Relaxed surfaces of Ag2SbCuSe4 (I-4)

Miller indices refer to the conventional cell with roughly a = 6.0 Å, c = 11.4 Å. A slab's termination, or an adsorbate's site, needn't be the most stable one. Unless it was free, the lattice is the bulk crystal's, which may come from another functional.

A (305) slab (14 Ag, 7 Cu, 7 Sb and 28 Se atoms), relaxed in r2SCAN+rVV10 with the first 21 atoms held:
56
Lattice="5.9952 0 0 -2.9976 22.6105 0 0 0 24.6381" pbc="T T F"
Cu 0 20.749 10.331
Se -1.356 18.805 10.53
Se -1.56 14.629 10.727
Sb 0 16.649 10.705
Ag 0 12.55 11.079
Se 4.354 10.525 11.37
Ag 0 8.45 11.453
Se 4.557 6.24 11.689
Cu 0 4.351 11.827
Se 4.639 2.407 12.026
Sb 0 0.251 12.201
Se 1.438 20.841 12.224
Ag 2.998 18.762 12.575
Ag 2.998 14.662 12.949
Se 1.356 16.737 12.866
Se 1.56 12.453 13.185
Cu 2.998 10.563 13.323
Se 1.641 8.619 13.523
Se 1.438 4.442 13.72
Sb 2.998 6.463 13.697
Ag 2.998 2.363 14.071
Se 4.559 10.235 7.355
Se 4.463 2.425 7.514
Sb 0.34 4.184 7.524
Se 4.76 6.229 7.491
Cu -0.412 8.316 8.113
Se 1.25 20.897 8.355
Ag 5.543 0.472 8.727
Se 1.465 16.439 8.674
Se 1.495 12.496 8.888
Ag 2.423 18.84 9.137
Sb 2.951 10.429 9.218
Se 1.559 8.236 9.335
Ag 3.119 6.06 9.439
Cu 2.518 14.485 9.425
Ag 3.208 2.309 9.791
Se 1.366 4.213 9.916
Se 1.618 0.075 10.225
Se 1.407 0.254 14.332
Ag 0.207 20.8 14.559
Se -1.501 18.805 14.652
Cu 0.076 17.067 14.862
Se -1.35 15.077 14.973
Ag -0.197 7.925 15.066
Se -1.326 10.511 15.139
Sb -0.131 12.802 15.083
Ag -0.495 4.608 15.38
Cu 5.518 0.33 15.753
Se 4.604 2.352 16.107
Se 3.955 6.583 16.054
Ag 2.515 14.876 16.344
Ag 2.832 11.612 16.356
Se 1.67 20.994 16.68
Se 1.396 17.166 16.815
Sb 3.227 18.959 16.924
Se 1.024 12.968 17.335

A (116) slab (24 Ag, 12 Cu, 12 Sb and 48 Se atoms), relaxed in r2SCAN+rVV10 with the first 40 atoms held:
96
Lattice="13.9135 0 0 0 16.957 0 0 0 24.6694" pbc="T T F"
Se 5.687 6.301 10.397
Se 5.687 14.78 10.397
Se 5.425 2.177 10.514
Se 5.425 10.656 10.514
Se 12.636 4.383 10.592
Se 12.531 8.335 10.639
Se 12.636 12.862 10.592
Se 12.531 16.813 10.639
Ag 6.164 0 11.825
Ag 13.12 2.12 11.825
Sb 6.164 4.239 11.825
Cu 13.12 6.359 11.825
Ag 6.164 8.479 11.825
Ag 13.12 10.598 11.825
Sb 6.164 12.718 11.825
Cu 13.12 14.837 11.825
Se 1.813 2.062 12.117
Se 1.813 10.541 12.117
Se 1.55 6.417 12.233
Se 1.55 14.895 12.233
Se 8.761 0.144 12.311
Se 8.761 8.622 12.311
Se 8.656 4.095 12.358
Se 8.656 12.574 12.358
Sb 2.289 0 13.544
Cu 9.245 2.12 13.544
Ag 2.289 4.239 13.544
Ag 9.245 6.359 13.544
Sb 2.289 8.479 13.544
Cu 9.245 10.598 13.544
Ag 2.289 12.718 13.544
Ag 9.245 14.837 13.544
Se 11.851 6.301 13.836
Se 11.851 14.78 13.836
Se 11.588 2.177 13.953
Se 4.886 4.383 14.031
Se 11.588 10.656 13.953
Se 4.886 12.862 14.031
Se 4.781 8.335 14.077
Se 4.781 16.813 14.077
Se 5.443 8.347 7.45
Se 5.443 16.826 7.45
Se 3.172 0.144 8.48
Se 3.172 8.623 8.48
Sb 0.244 4.949 8.62
Se 9.251 6.512 8.642
Cu 7.002 7.162 8.649
Sb 0.244 13.428 8.62
Se 9.251 14.991 8.642
Cu 7.002 15.64 8.649
Ag 7.117 1.414 8.652
Se 9.59 2.083 8.678
Ag 7.117 9.892 8.652
Se 9.59 10.562 8.678
Se 2.467 3.905 9.084
Se 2.467 12.383 9.084
Ag 0.776 7.57 9.418
Ag 0.776 16.048 9.418
Ag 3.154 6.323 9.762
Ag 3.154 14.802 9.762
Sb 10.004 0.015 10.027
Ag 9.997 4.373 10.047
Sb 10.004 8.493 10.027
Ag 9.997 12.851 10.047
Cu 3.086 1.789 10.123
Cu 3.086 10.268 10.123
Ag 12.778 0.039 14.765
Ag 12.778 8.517 14.765
Sb 12.372 4.245 15.326
Sb 12.372 12.724 15.326
Se 7.704 1.599 15.378
Ag 4.901 2.073 15.4
Cu 5.099 6.343 15.408
Se 7.704 10.078 15.378
Ag 4.901 10.551 15.4
Cu 5.099 14.822 15.408
Se 7.532 6.198 15.715
Se 7.532 14.677 15.715
Se 1.207 0.267 15.888
Ag 8.914 3.857 15.894
Se 0.947 4.281 15.866
Sb 9.186 8.079 15.917
Se 1.207 8.745 15.888
Ag 8.914 12.335 15.894
Se 0.947 12.759 15.866
Sb 9.186 16.557 15.917
Cu 2.238 2.36 16.346
Cu 2.238 10.839 16.346
Ag 2.381 6.513 16.421
Ag 2.381 14.992 16.421
Se 11 4.439 17.323
Se 11 12.917 17.323
Se 4.385 5.48 17.501
Se 4.385 13.958 17.501
Se 4.045 3.066 17.582
Se 4.045 11.545 17.582

A (114) slab (10 Ag, 5 Cu, 5 Sb and 20 Se atoms), relaxed in r2SCAN+rVV10 with the first 16 atoms held:
40
Lattice="8.4785 0 0 4.2393 10.1847 0 0 0 25.2269" pbc="T T F"
Sb 4.239 6.253 10.876
Ag 8.479 6.253 10.876
Se 8.335 8.896 10.917
Se 4.383 8.8 10.98
Se 6.417 2.014 11.898
Se 2.062 1.774 12.057
Cu 6.359 9.581 12.05
Ag 10.598 9.581 12.05
Ag 4.239 2.724 13.225
Sb 8.479 2.724 13.225
Se 8.622 5.271 13.329
Se 4.095 5.367 13.265
Se 6.417 8.669 14.246
Ag 6.359 6.052 14.399
Cu 10.598 6.052 14.399
Se 10.541 8.43 14.406
Se 6.376 9.284 7.286
Se 10.446 8.999 7.437
Se 8.171 2.559 7.901
Ag 6.601 7.061 8.37
Cu 10.276 7.095 8.618
Sb 8.412 9.964 8.579
Ag 8.344 0.071 8.672
Se 4.283 2.236 8.866
Ag 1.472 2.385 9.629
Cu 6.633 2.552 9.584
Se 2.192 5.177 9.701
Se 6.289 5.065 9.806
Se 8.279 1.539 15.493
Sb 8.473 9.37 15.641
Se 4.32 1.76 15.699
Ag 4.276 8.823 15.758
Ag 1.981 2.7 16.119
Cu 6.378 2.741 16.094
Se 2.198 5.172 16.613
Se 6.284 4.925 16.778
Ag 8.425 6.307 17.202
Se 8.288 8.71 17.983
Se 4.41 8.187 18.21
Sb 4.206 5.73 18.255

A (215) slab (12 Ag, 6 Cu, 6 Sb and 24 Se atoms), relaxed in r2SCAN+rVV10 with the first 18 atoms held:
48
Lattice="11.0318 0 0 -2.8865 10.6474 0 0 0 24.5119" pbc="T T F"
Sb 1.257 2.414 10.405
Se 2.846 8.805 10.654
Cu 0.629 9.646 10.837
Se 5.382 5.361 11.113
Se 7.539 1.817 11.318
Ag 2.887 6.231 11.268
Ag 5.144 2.816 11.7
Se 6.811 8.941 11.989
Sb 4.516 10.048 12.132
Se 8.991 5.792 12.38
Cu 6.773 6.633 12.563
Se 0.494 2.348 12.84
Ag 9.031 3.218 12.995
Se -0.235 9.451 13.044
Ag -2.629 10.451 13.427
Se 1.924 5.929 13.715
Sb -0.372 7.036 13.858
Se 4.104 2.78 14.107
Se 4.706 4.491 7.117
Se 7.008 0.866 7.598
Se 6.514 7.942 7.903
Ag 5.02 2.233 8.366
Cu 2.995 4.761 8.538
Se 8.562 4.415 8.651
Sb 6.333 5.587 8.729
Ag 4.486 9.263 8.672
Se 10.636 1.174 8.97
Cu 8.364 2.027 9.057
Se -0.474 8.605 9.071
Ag 8.135 9.226 9.606
Se 1.116 4.911 9.739
Ag -1.305 6.428 9.934
Se 3.591 1.292 10.261
Cu 1.884 3.58 14.329
Se 3.523 10.141 14.507
Ag 3.659 7.592 14.553
Se 5.892 6.372 14.792
Ag 3.79 0.318 14.903
Cu 8.165 0.784 15.353
Se 7.899 3.079 15.424
Ag 7.767 7.939 15.692
Se 7.314 10.47 15.815
Sb 5.535 4.035 15.887
Ag -1.054 4.4 16.109
Se -0.94 7.013 16.282
Se 1.249 3.413 16.594
Se 0.035 10.444 17.229
Sb 0.802 1.053 17.507

A (211) slab (8 Ag, 4 Cu, 4 Sb and 16 Se atoms), relaxed in r2SCAN+rVV10 with the first 13 atoms held:
32
Lattice="7.058 0 0 -0.5808 11.0165 0 0 0 25.4863" pbc="T T F"
Se 5.623 3.272 10.798
Sb 6.477 9.385 11.113
Se 4.041 10.132 11.268
Cu 5.494 5.441 11.765
Se 3.25 6.143 12.12
Ag 4.512 1.497 12.417
Se 2.006 2.218 12.873
Ag 2.948 8.57 13.069
Se 0.531 9.528 13.407
Sb 1.965 4.625 13.721
Se 6.587 5.372 13.877
Cu 0.983 0.681 14.373
Se 5.796 1.384 14.729
Se 4.348 0.73 7.528
Ag 6.654 0.308 8.35
Sb 4.527 3.211 8.371
Se 4.425 7.605 8.508
Se 2.038 3.693 8.604
Cu 3.762 9.856 8.944
Ag 2.733 5.942 9.537
Se 1.059 10.662 9.606
Se 6.2 6.977 10.025
Ag 0.919 2.141 10.388
Ag 4.998 3.768 15.187
Ag -0.372 7.698 15.208
Se 4.117 8.521 15.384
Se 2.862 4.868 16.055
Cu 2.393 7.26 16.346
Se 2.253 0.764 16.42
Sb 4.086 10.889 16.512
Ag 0.942 9.488 17.011
Se 0.476 7.134 17.593
